Relaxed structures: R-3c Ga2O3(10-11) on F-43m BeS(100)

2 cells of Ga2O3(10-11) on 4 of BeS(100), with [1-210] along [001]; the film is strained by +3.5% and −2.4% in the plane and +0.1% along its normal. The learned potential PET-MAD placed the film on the substrate, for up to three pairs of terminations. DFT then relaxed up to 6 Å on each side of the interface, with the rest of the substrate held and the rest of the film rigid, and the same atoms of each slab alone.

The interface (32 Be, 36 Ga, 54 O and 32 S atoms), relaxed in r2SCAN+rVV10:
154
Lattice="3.4399 3.4399 0 -6.8798 6.8798 0 0 0 51.2" pbc="T T F"
Be 0 0.002 6.878
Be -3.439 3.442 6.878
S -0.003 1.859 7.043
S 0 5.022 7.044
S -3.442 5.299 7.043
S -3.439 8.462 7.044
Be 1.719 1.719 8.295
Be -1.721 5.159 8.295
Be 1.721 5.157 8.296
Be -1.719 8.596 8.296
S -1.726 3.438 9.52
S 1.726 3.439 9.52
S -5.165 6.878 9.52
S -1.714 6.878 9.52
Be 0 0 10.738
Be -3.44 3.44 10.738
Be 0 3.44 10.729
Be -3.439 6.88 10.729
S 0 1.72 11.933
S -3.44 5.16 11.933
S 0 5.16 11.933
S -3.44 8.6 11.933
Be -1.72 1.72 13.149
Be 1.72 1.72 13.149
Be -5.16 5.16 13.149
Be -1.72 5.16 13.149
S -1.72 3.44 14.365
S 1.72 3.44 14.365
S -5.16 6.88 14.365
S -1.72 6.88 14.365
Be 0 0 15.581
Be -3.44 3.44 15.581
Be 0 3.44 15.581
Be -3.44 6.88 15.581
S 0 1.72 16.798
S -3.44 5.16 16.798
S 0 5.16 16.798
S -3.44 8.6 16.798
Be -1.72 1.72 18.014
Be 1.72 1.72 18.014
Be -5.16 5.16 18.014
Be -1.72 5.16 18.014
S -1.72 3.44 19.23
S 1.72 3.44 19.23
S -5.16 6.88 19.23
S -1.72 6.88 19.23
Be 0.007 0.021 20.439
Be -0.001 3.469 20.433
Be -3.447 6.847 20.45
Be -0.002 6.863 20.448
S -3.429 8.603 21.615
S -0.001 1.784 21.656
S -3.463 5.104 21.666
S 0.004 5.15 21.692
Be 1.765 1.765 22.811
Be -1.709 1.828 22.899
Be -1.754 5.118 22.905
Be -1.762 8.559 22.901
S -5.205 6.943 23.859
S -1.735 6.753 24.13
S -1.801 3.454 24.197
S 1.892 3.513 24.15
Be 0.036 3.274 24.881
Be -5.124 6.541 25.702
Ga -2.548 5.821 26.019
O -4.35 5.242 26.096
O 0.307 2.892 26.317
Ga 2.115 3.523 26.565
O -1.039 5.227 26.94
O -6.083 6.876 26.9
Ga -2.178 8.463 27.428
Ga -1.08 3.37 27.459
O -3.213 7.011 27.497
O 1.739 5.023 27.678
O 2.276 2.447 28.161
O -2.838 3.959 28.207
Ga -0.074 5.709 28.508
Ga -5.1 7.591 28.554
O -0.1 3.779 29.057
O -5.022 5.56 29.07
Ga 1.942 3.856 29.415
Ga -3.106 5.395 29.376
O 0.292 1.02 29.762
O -1.479 6.209 29.769
O -3.92 7.465 30.194
O 1.236 5.605 30.254
Ga -0.47 2.837 30.666
Ga -2.18 8.004 30.665
O 1.548 2.917 31.054
O -3.589 4.601 31.055
Ga -0.195 6.04 31.448
Ga -5.367 7.784 31.429
O -0.881 4.315 31.85
O -2.601 9.475 31.85
O -0.321 1.664 32.288
O -2.041 6.823 32.288
Ga 2.475 3.347 32.686
Ga -2.684 5.067 32.686
O -2.75 3.043 33.097
O -4.47 8.203 33.097
Ga -0.729 3.106 33.51
Ga -2.449 8.265 33.51
O 1.029 3.748 33.909
O -4.131 5.468 33.909
O -1.48 4.915 34.343
O -3.2 10.075 34.343
Ga 0.279 5.559 34.742
Ga -4.881 7.279 34.742
O -1.14 2.183 35.153
O -2.86 7.342 35.153
Ga 2.236 3.597 35.566
Ga -2.924 5.317 35.566
O 1.591 1.843 35.963
O -0.129 7.002 35.963
O 0.431 4.351 36.401
O -4.729 6.071 36.401
Ga -0.212 2.595 36.798
Ga -1.932 7.755 36.798
O -0.277 0.571 37.209
O -1.997 5.731 37.209
Ga 0.023 5.793 37.622
Ga -5.137 7.513 37.622
O -1.659 2.996 38.021
O -3.379 8.155 38.021
O 0.992 2.443 38.455
O -0.728 7.603 38.455
Ga 2.751 3.087 38.854
Ga -2.409 4.807 38.854
O -0.406 4.851 39.207
O -5.566 6.571 39.207
Ga -0.437 2.846 39.691
Ga -2.157 8.006 39.691
O -1.097 1.12 40.081
O -2.817 6.28 40.081
O -2.248 3.603 40.533
O -3.968 8.763 40.533
Ga 0.533 5.289 40.773
Ga -4.627 7.009 40.773
O 0.528 3.356 41.321
O -4.632 5.076 41.321
Ga 2.503 3.351 41.843
Ga -2.657 5.071 41.843
O -0.868 5.572 41.99
O -6.028 7.292 41.99
O -1.483 1.76 42.765
O -3.203 6.92 42.765
Ga -0.003 2.838 43.11
Ga -1.723 7.998 43.11
O 1.824 2.352 43.429
O -3.336 4.072 43.429
Ga 0.259 5.67 43.546
Ga -4.901 7.39 43.546
O -0.297 4.157 44.32
O -5.457 5.877 44.32

The strained slab of R-3c Ga2O3(10-11) alone (36 Ga and 54 O atoms), relaxed in r2SCAN+rVV10:
90
Lattice="3.4399 3.4399 0 -6.8798 6.8798 0 0 0 32" pbc="T T F"
O 0.835 3.007 6.831
O -4.325 4.727 6.831
Ga 2.348 3.56 7.605
Ga -2.811 5.279 7.605
O -0.97 5.126 7.72
O -6.13 6.846 7.72
Ga -0.482 3.298 8.044
Ga -2.202 8.458 8.044
O -1.562 1.819 8.386
O -3.282 6.979 8.386
O 2.25 2.434 9.162
O -2.911 4.154 9.162
Ga 0.03 5.804 9.306
Ga -5.129 7.524 9.306
O 0.034 3.832 9.831
O -5.126 5.552 9.831
Ga 1.968 3.834 10.381
Ga -3.192 5.553 10.381
O 0.283 1.054 10.618
O -1.437 6.215 10.618
O -2.199 2.207 11.068
O -3.919 7.366 11.068
Ga -0.474 2.869 11.469
Ga -2.194 8.028 11.469
O 1.526 2.899 11.947
O -3.634 4.619 11.947
Ga -0.231 6.05 12.285
Ga -5.391 7.77 12.285
O -0.889 4.303 12.699
O -2.609 9.463 12.699
O -0.329 1.652 13.137
O -2.049 6.812 13.137
Ga 2.467 3.336 13.535
Ga -2.692 5.055 13.535
O -2.758 3.032 13.946
O -4.478 8.191 13.946
Ga -0.737 3.094 14.358
Ga -2.457 8.254 14.358
O 1.021 3.736 14.758
O -4.139 5.456 14.758
O -1.488 4.903 15.191
O -3.208 10.063 15.191
Ga 0.271 5.548 15.59
Ga -4.889 7.268 15.59
O -1.148 2.171 16.001
O -2.868 7.331 16.001
Ga 2.228 3.586 16.414
Ga -2.932 5.306 16.414
O 1.583 1.831 16.811
O -0.137 6.991 16.811
O 0.423 4.34 17.249
O -4.737 6.06 17.249
Ga -0.22 2.583 17.647
Ga -1.94 7.743 17.647
O -0.286 0.559 18.058
O -2.005 5.719 18.058
Ga 0.015 5.782 18.471
Ga -5.145 7.502 18.471
O -1.667 2.984 18.87
O -3.387 8.144 18.87
O 0.984 2.431 19.304
O -0.736 7.591 19.304
Ga 2.743 3.076 19.703
Ga -2.417 4.796 19.703
O -0.414 4.84 20.056
O -5.574 6.56 20.056
Ga -0.446 2.834 20.54
Ga -2.166 7.994 20.54
O -1.105 1.109 20.93
O -2.825 6.269 20.93
O -2.256 3.591 21.382
O -3.976 8.751 21.382
Ga 0.524 5.277 21.621
Ga -4.635 6.997 21.621
O 0.52 3.344 22.17
O -4.64 5.064 22.17
Ga 2.494 3.339 22.692
Ga -2.665 5.059 22.692
O -0.876 5.56 22.838
O -6.036 7.28 22.838
O -1.491 1.749 23.613
O -3.211 6.909 23.613
Ga -0.011 2.827 23.959
Ga -1.731 7.987 23.959
O 1.816 2.34 24.277
O -3.344 4.06 24.277
Ga 0.251 5.658 24.395
Ga -4.909 7.378 24.395
O -0.305 4.146 25.169
O -5.465 5.865 25.169

The interface (32 Be, 36 Ga, 54 O and 32 S atoms), relaxed in r2SCAN+rVV10:
154
Lattice="3.4399 3.4399 0 -6.8798 6.8798 0 0 0 51.84" pbc="T T F"
S -0.003 5.164 6.683
S -3.443 8.604 6.683
Be -1.294 5.158 8.107
Be 1.286 5.158 8.108
Be -4.734 8.598 8.107
Be -2.154 8.598 8.108
S -1.725 3.438 9.201
S 1.72 3.438 9.2
S -5.164 6.878 9.201
S -1.72 6.878 9.2
Be -0.002 0.022 10.427
Be -0.002 3.416 10.422
Be -3.442 3.462 10.427
Be -3.442 6.855 10.422
S 0 1.721 11.642
S -3.44 5.16 11.642
S 0 5.157 11.619
S -3.44 8.597 11.619
Be -1.72 1.72 12.839
Be 1.72 1.72 12.839
Be -5.16 5.16 12.839
Be -1.72 5.16 12.839
S -1.72 3.44 14.056
S 1.72 3.44 14.056
S -5.16 6.88 14.056
S -1.72 6.88 14.056
Be 0 0 15.272
Be -3.44 3.44 15.272
Be 0 3.44 15.272
Be -3.44 6.88 15.272
S 0 1.72 16.488
S -3.44 5.16 16.488
S 0 5.16 16.488
S -3.44 8.6 16.488
Be -1.72 1.72 17.704
Be 1.72 1.72 17.704
Be -5.16 5.16 17.704
Be -1.72 5.16 17.704
S -1.72 3.44 18.92
S 1.72 3.44 18.92
S -5.16 6.88 18.92
S -1.72 6.88 18.92
Be 0 0 20.136
Be -3.44 3.44 20.136
Be 0 3.44 20.136
Be -3.44 6.88 20.136
S -3.4 5.186 21.323
S -3.487 8.606 21.342
S -0.048 1.698 21.359
S 0.044 5.143 21.359
Be -5.164 5.249 22.449
Be -1.65 5.164 22.528
Be 1.627 1.703 22.589
Be 1.719 5.049 22.677
S -1.616 7.016 23.644
S -1.699 3.449 23.78
S -5.237 6.862 23.787
S 1.625 3.264 23.922
Be -3.385 6.75 24.576
Be -3.351 4.104 24.717
Be -0.196 3.31 25.348
Be -3.506 9.921 25.341
S -0.584 1.415 26.044
S -3.078 5.556 26.038
O -2.982 9.172 26.643
O -0.62 4.032 26.675
Ga -0.752 5.627 27.53
Ga -5.877 7.482 27.543
O -0.978 7.434 27.83
O 1.152 2.458 27.962
Ga -2.771 7.926 28.028
Ga -0.814 2.666 28.112
O -4.283 6.933 28.448
O 0.894 5.402 28.557
O -1.851 5.294 29.023
O -0.043 0.435 29.116
Ga -3.646 4.94 29.358
Ga 1.648 3.338 29.488
O -2.191 8.489 29.803
O -0.391 3.292 29.888
Ga -0.385 5.245 30.282
Ga -5.506 6.991 30.333
O -3.256 3.567 30.677
O -4.852 8.729 30.7
O -3.712 6.235 31.035
O 1.466 4.512 31.097
Ga -1.354 2.827 31.497
Ga -3.07 7.985 31.485
O -1.312 4.83 31.915
O -6.437 6.549 31.934
Ga 1.851 3.044 32.331
Ga -3.32 4.785 32.292
O 0.096 2.396 32.708
O -1.624 7.556 32.708
O -2.555 2.956 33.146
O -4.275 8.116 33.146
Ga -0.871 5.753 33.543
Ga -6.031 7.473 33.543
O 2.265 3.968 33.954
O -2.895 5.688 33.954
Ga -1.113 2.549 34.367
Ga -2.833 7.708 34.367
O -0.471 4.307 34.766
O -5.63 6.027 34.766
O 0.697 1.798 35.2
O -1.023 6.958 35.2
Ga 1.341 3.556 35.599
Ga -3.819 5.276 35.599
O -2.036 2.138 36.01
O -3.756 7.298 36.01
Ga -0.621 5.513 36.423
Ga -5.781 7.233 36.423
O 2.784 3.148 36.82
O -2.376 4.868 36.82
O 0.133 3.708 37.258
O -5.027 5.428 37.258
Ga -1.624 3.065 37.655
Ga -3.343 8.225 37.655
O -0.207 6.44 38.067
O -5.367 8.16 38.067
Ga 1.575 3.301 38.479
Ga -3.585 5.021 38.479
O -1.223 1.619 38.878
O -2.943 6.779 38.878
O -1.776 4.27 39.312
O -3.496 9.43 39.312
Ga 0.589 0.869 39.711
Ga -1.131 6.028 39.711
O 0.633 2.872 40.065
O -4.527 4.592 40.065
Ga -1.373 2.84 40.549
Ga -3.092 8 40.549
O 0.342 5.62 40.938
O -4.818 7.34 40.938
O -0.615 1.03 41.39
O -2.335 6.19 41.39
Ga 1.07 3.81 41.63
Ga -4.089 5.53 41.63
O -0.862 3.806 42.178
O -2.582 8.966 42.178
Ga -0.868 5.78 42.7
Ga -6.028 7.5 42.7
O 1.353 2.409 42.847
O -3.806 4.13 42.847
O 0.982 5.234 43.622
O -4.178 6.954 43.622
Ga -1.38 3.274 43.967
Ga -3.1 8.434 43.967
O 3.293 3.382 44.286
O -1.867 5.102 44.286
Ga 1.451 3.537 44.404
Ga -3.708 5.257 44.404
O -0.061 2.98 45.177
O -1.781 8.14 45.177
